Relaxed structures: Si0.875Ge0.125/Si0.5Ge0.4375Sn0.0625 on Si0.75Ge0.25(001)

Each layer is strained to the substrate's lattice, and an alloy is one quasirandom cell.

A superlattice of the two layers (Ge25Si68Sn3), relaxed in r2SCAN:
96
Lattice="7.7584 0 0 0 7.7584 0 0 0 33.2885" pbc="T T T"
Si 7.756 0.017 0.646
Si 3.884 0.025 0.666
Si 3.914 3.847 0.703
Si 7.724 3.853 0.694
Si 1.934 0.004 2.004
Si 5.826 0.002 2.015
Si 1.936 3.871 2
Si 5.823 3.873 2.07
Si 1.914 1.942 3.349
Si 5.845 1.926 3.385
Si 1.94 5.812 3.355
Si 5.819 5.829 3.388
Si 0.014 1.938 4.735
Ge 3.866 1.937 4.733
Si 0.01 5.817 4.721
Si 3.87 5.817 4.731
Si 0.006 3.883 6.084
Si 3.874 3.9 6.112
Si 3.846 7.734 6.095
Si 0.033 7.752 6.067
Ge 5.826 0.016 7.434
Si 5.827 3.864 7.438
Si 1.932 3.887 7.458
Si 1.932 7.75 7.457
Si 1.915 1.937 8.791
Si 5.843 1.963 8.818
Si 1.935 5.822 8.82
Ge 5.822 5.793 8.849
Si 0.01 1.94 10.18
Ge 3.869 1.941 10.18
Si 0.034 5.821 10.202
Si 3.844 5.82 10.202
Si 0.007 0 11.548
Si 0.021 3.883 11.53
Si 3.856 3.902 11.558
Si 3.872 7.738 11.568
Si 5.825 3.891 12.846
Si 1.93 3.887 12.922
Si 5.822 7.75 12.902
Si 1.935 7.754 12.922
Si 5.839 1.972 14.197
Si 5.821 5.789 14.237
Si 1.917 1.944 14.255
Si 1.936 5.818 14.293
Ge 3.901 1.989 15.598
Si 7.733 1.966 15.58
Si 3.905 5.781 15.62
Si 7.732 5.803 15.61
Ge 7.644 0.017 16.939
Si 3.889 3.9 17.042
Ge 7.749 3.873 17.033
Ge 3.987 7.745 16.964
Si 5.821 0.035 18.448
Si 1.966 3.875 18.408
Si 5.792 3.859 18.428
Sn 1.93 0.015 18.48
Si 5.809 1.957 19.832
Ge 5.815 5.817 19.81
Si 1.946 2.098 19.912
Si 1.941 5.674 19.87
Si 3.885 1.982 21.235
Si 7.749 2.012 21.209
Ge 0.025 5.75 21.252
Ge 3.849 5.782 21.27
Ge 0.089 0.043 22.56
Si 3.79 0.04 22.558
Si 3.894 3.844 22.673
Si 7.741 3.84 22.677
Ge 1.973 0.054 24.083
Ge 1.94 3.83 24.062
Ge 5.817 3.885 24.066
Sn 5.792 7.754 24.096
Si 1.949 1.954 25.548
Ge 1.948 5.81 25.486
Ge 5.813 2.059 25.619
Si 5.81 5.697 25.559
Si 0.033 1.976 26.923
Ge 7.739 5.769 26.929
Si 3.848 2.004 26.952
Ge 3.899 5.74 26.96
Ge 3.979 0.031 28.27
Ge 7.657 0.031 28.269
Ge 0.035 3.835 28.42
Si 3.852 3.835 28.425
Sn 1.94 0.008 29.811
Si 5.817 0.048 29.757
Si 5.798 3.828 29.759
Si 1.969 3.859 29.842
Ge 5.813 5.816 31.099
Si 5.816 1.941 31.178
Si 1.945 2.046 31.309
Si 1.948 5.701 31.252
Si 3.909 1.954 32.596
Si 7.731 1.959 32.588
Ge 3.892 5.797 32.606
Ge 7.749 5.79 32.585
